Relaxed structures: monolayer SnSe2 on TaS2

The learned potential PET-MAD placed the sheet on the contact. DFT then relaxed the sheet and the contact's outer planes.

The sheet on a slab of the contact (S16Se6Sn3Ta8), relaxed in r2SCAN+rVV10:
33
Lattice="0 6.6098 0 -5.7243 -3.3049 0 0 0 29.9385" pbc="T T F"
S -4.77 -1.653 7.128
S -1.908 0 7.128
S -4.77 1.652 7.128
S -1.908 3.305 7.128
Ta -3.816 0 8.692
Ta -0.954 1.653 8.692
Ta -3.816 3.305 8.692
Ta -0.954 4.957 8.692
S -4.77 -1.653 10.247
S -1.908 0 10.247
S -4.77 1.652 10.247
S -1.908 3.305 10.247
S -0.012 3.314 13.225
S -2.846 4.951 13.222
S -0.008 6.592 13.213
S -2.865 1.654 13.271
Ta -3.841 -0.054 14.788
Ta -0.896 1.636 14.788
Ta -3.859 3.357 14.79
Ta -0.953 4.964 14.791
S -2.871 1.66 16.3
S -0.009 3.307 16.351
S -2.844 4.954 16.366
S -0.011 6.592 16.377
Se -4.233 -2.36 19.696
Se -2.308 0.937 19.701
Se -0.413 4.267 19.702
Sn -4.225 -0.156 21.274
Sn -0.412 -0.154 21.29
Sn -2.319 3.153 21.272
Se -2.325 -1.261 22.861
Se -4.22 2.046 22.855
Se -0.41 2.057 22.855

The sheet on a slab of the contact (S36Se14Sn7Ta18), relaxed in r2SCAN+rVV10:
75
Lattice="-1.9081 9.9147 0 -7.6324 -6.6098 0 0 0 29.7776" pbc="T T F"
S -6.996 -4.774 7.071
S -4.452 -2.571 7.071
S -7.632 -1.469 7.071
S -1.908 -0.367 7.071
S -5.088 0.734 7.071
S -8.268 1.836 7.071
S -2.544 2.938 7.071
S -5.724 4.039 7.071
S -3.18 6.243 7.071
Ta -6.36 -2.938 8.615
Ta -3.816 -0.734 8.615
Ta -6.996 0.367 8.615
Ta -1.272 1.469 8.615
Ta -4.452 2.571 8.615
Ta -7.632 3.672 8.615
Ta -1.908 4.774 8.615
Ta -5.088 5.875 8.615
Ta -2.544 8.079 8.615
S -6.996 -4.774 10.152
S -4.452 -2.571 10.152
S -7.632 -1.469 10.152
S -1.908 -0.367 10.152
S -5.088 0.734 10.152
S -8.268 1.836 10.152
S -2.544 2.938 10.152
S -5.724 4.039 10.152
S -3.18 6.243 10.152
S -8.227 -3.297 13.145
S -2.549 -2.199 13.115
S -5.711 -1.106 13.117
S -3.189 1.069 13.13
S -3.835 4.429 13.145
S -6.982 5.517 13.112
S -7.63 -6.609 13.157
S -6.356 2.193 13.161
S -1.273 6.609 13.178
Ta -6.305 -2.922 14.686
Ta -3.826 -0.776 14.691
Ta -6.949 0.308 14.679
Ta -1.34 1.528 14.678
Ta -4.36 2.572 14.682
Ta -7.607 3.726 14.654
Ta -1.932 4.691 14.694
Ta -5.101 5.92 14.686
Ta -2.612 8.071 14.677
S -7.619 -6.597 16.168
S -8.22 -3.301 16.234
S -3.186 1.074 16.247
S -6.372 2.196 16.172
S -3.841 4.42 16.237
S -6.982 5.495 16.233
S -1.28 6.619 16.192
S -2.543 -2.197 16.264
S -5.717 -1.105 16.263
Se -5.815 -3.881 19.582
Se -7.698 -0.585 19.568
Se -3.894 -0.586 19.571
Se -5.796 2.734 19.579
Se -1.993 2.716 19.564
Se -3.895 6.033 19.567
Se -1.986 9.32 19.584
Sn -1.986 4.925 21.141
Sn -7.713 -4.989 21.155
Sn -5.804 -1.682 21.156
Sn -1.986 -1.688 21.156
Sn -7.709 1.619 21.155
Sn -3.891 1.622 21.15
Sn -5.8 4.926 21.156
Se -7.719 -2.784 22.73
Se -3.895 -2.788 22.733
Se -5.799 0.523 22.731
Se -1.986 0.519 22.731
Se -7.711 3.824 22.732
Se -3.887 3.827 22.729
Se -1.984 7.119 22.73
